Relaxed crystal structures

Ba5Pb3 (I4/mcm), relaxed in r2SCAN+rVV10:
{"group": "I4/mcm", "cell": {"a": 9.087, "c": 17.108}, "sites": [["Ba", "16l", 0.178, 0.678, 0.1425], ["Ba", "4c", 0, 0, 0], ["Pb", "4a", 0, 0, 0.25], ["Pb", "8h", 0.381, 0.881, 0]]}

Sr5In3 (I4/mcm), relaxed in r2SCAN+rVV10:
{"group": "I4/mcm", "cell": {"a": 8.743, "c": 16.346}, "sites": [["Sr", "16l", 0.1774, 0.6774, 0.1447], ["Sr", "4c", 0, 0, 0], ["In", "4a", 0, 0, 0.25], ["In", "8h", 0.3861, 0.8861, 0]]}

Ba5In3 (I4/mcm), relaxed in r2SCAN+rVV10:
{"group": "I4/mcm", "cell": {"a": 9.066, "c": 17.474}, "sites": [["Ba", "16l", 0.1797, 0.6797, 0.1442], ["Ba", "4c", 0, 0, 0], ["In", "4a", 0, 0, 0.25], ["In", "8h", 0.3898, 0.8898, 0]]}

KTl4Te3 (I4/mcm), relaxed in r2SCAN+rVV10:
{"group": "I4/mcm", "cell": {"a": 8.792, "c": 13.519}, "sites": [["Tl", "16l", 0.1527, 0.6527, 0.153], ["K", "4c", 0, 0, 0], ["Te", "4a", 0, 0, 0.25], ["Te", "8h", 0.3483, 0.8483, 0]]}

Ba5Tl2Pb (I4/mcm), relaxed in r2SCAN+rVV10:
{"group": "I4/mcm", "cell": {"a": 9.123, "c": 16.755}, "sites": [["Ba", "16l", 0.1806, 0.6806, 0.144], ["Ba", "4c", 0, 0, 0], ["Pb", "4a", 0, 0, 0.25], ["Tl", "8h", 0.3852, 0.8852, 0]]}

Ba5Tl2Bi (I4/mcm), relaxed in r2SCAN+rVV10:
{"group": "I4/mcm", "cell": {"a": 9.386, "c": 15.512}, "sites": [["Ba", "16l", 0.1729, 0.6729, 0.1453], ["Ba", "4c", 0, 0, 0], ["Bi", "4a", 0, 0, 0.25], ["Tl", "8h", 0.3812, 0.8812, 0]]}

Ba4SrTl2Bi (I4/mcm), relaxed in r2SCAN+rVV10:
{"group": "I4/mcm", "cell": {"a": 9.341, "c": 15.244}, "sites": [["Ba", "16l", 0.1746, 0.6746, 0.1439], ["Sr", "4c", 0, 0, 0], ["Bi", "4a", 0, 0, 0.25], ["Tl", "8h", 0.3789, 0.8789, 0]]}

Ba5In2Sb (I4/mcm), relaxed in r2SCAN+rVV10:
{"group": "I4/mcm", "cell": {"a": 9.412, "c": 15.159}, "sites": [["Ba", "16l", 0.1776, 0.6776, 0.1466], ["Ba", "4c", 0, 0, 0], ["Sb", "4a", 0, 0, 0.25], ["In", "8h", 0.3875, 0.8875, 0]]}

BaSr4In2Bi (I4/mcm), relaxed in r2SCAN+rVV10:
{"group": "I4/mcm", "cell": {"a": 8.714, "c": 16.246}, "sites": [["Sr", "16l", 0.1686, 0.6686, 0.1474], ["Ba", "4c", 0, 0, 0], ["Bi", "4a", 0, 0, 0.25], ["In", "8h", 0.382, 0.882, 0]]}

Ba5In2Sn (I4/mcm), relaxed in r2SCAN+rVV10:
{"group": "I4/mcm", "cell": {"a": 9.036, "c": 17.05}, "sites": [["Ba", "16l", 0.1817, 0.6817, 0.1468], ["Ba", "4c", 0, 0, 0], ["Sn", "4a", 0, 0, 0.25], ["In", "8h", 0.3898, 0.8898, 0]]}

Ba4SrTl2Bi (I4/mcm), relaxed in PBEsol:
{"group": "I4/mcm", "cell": {"a": 9.311, "c": 14.72}, "sites": [["Ba", "16l", 0.1743, 0.6743, 0.1452], ["Sr", "4c", 0, 0, 0], ["Bi", "4a", 0, 0, 0.25], ["Tl", "8h", 0.3784, 0.8784, 0]]}

Ba4CaTl2Sb (I4/mcm), relaxed in PBEsol:
{"group": "I4/mcm", "cell": {"a": 9.151, "c": 14.457}, "sites": [["Ba", "16l", 0.1746, 0.6746, 0.1467], ["Ca", "4c", 0, 0, 0], ["Sb", "4a", 0, 0, 0.25], ["Tl", "8h", 0.3762, 0.8762, 0]]}

Ba4CaTl2Sb (I4/mcm), relaxed in r2SCAN+rVV10:
{"group": "I4/mcm", "cell": {"a": 9.135, "c": 15.31}, "sites": [["Ba", "16l", 0.1756, 0.6756, 0.1445], ["Ca", "4c", 0, 0, 0], ["Sb", "4a", 0, 0, 0.25], ["Tl", "8h", 0.3769, 0.8769, 0]]}

Ba4CaIn2Sb (I4/mcm), relaxed in PBEsol:
{"group": "I4/mcm", "cell": {"a": 9.095, "c": 14.831}, "sites": [["Ba", "16l", 0.1783, 0.6783, 0.1461], ["Ca", "4c", 0, 0, 0], ["Sb", "4a", 0, 0, 0.25], ["In", "8h", 0.3823, 0.8823, 0]]}
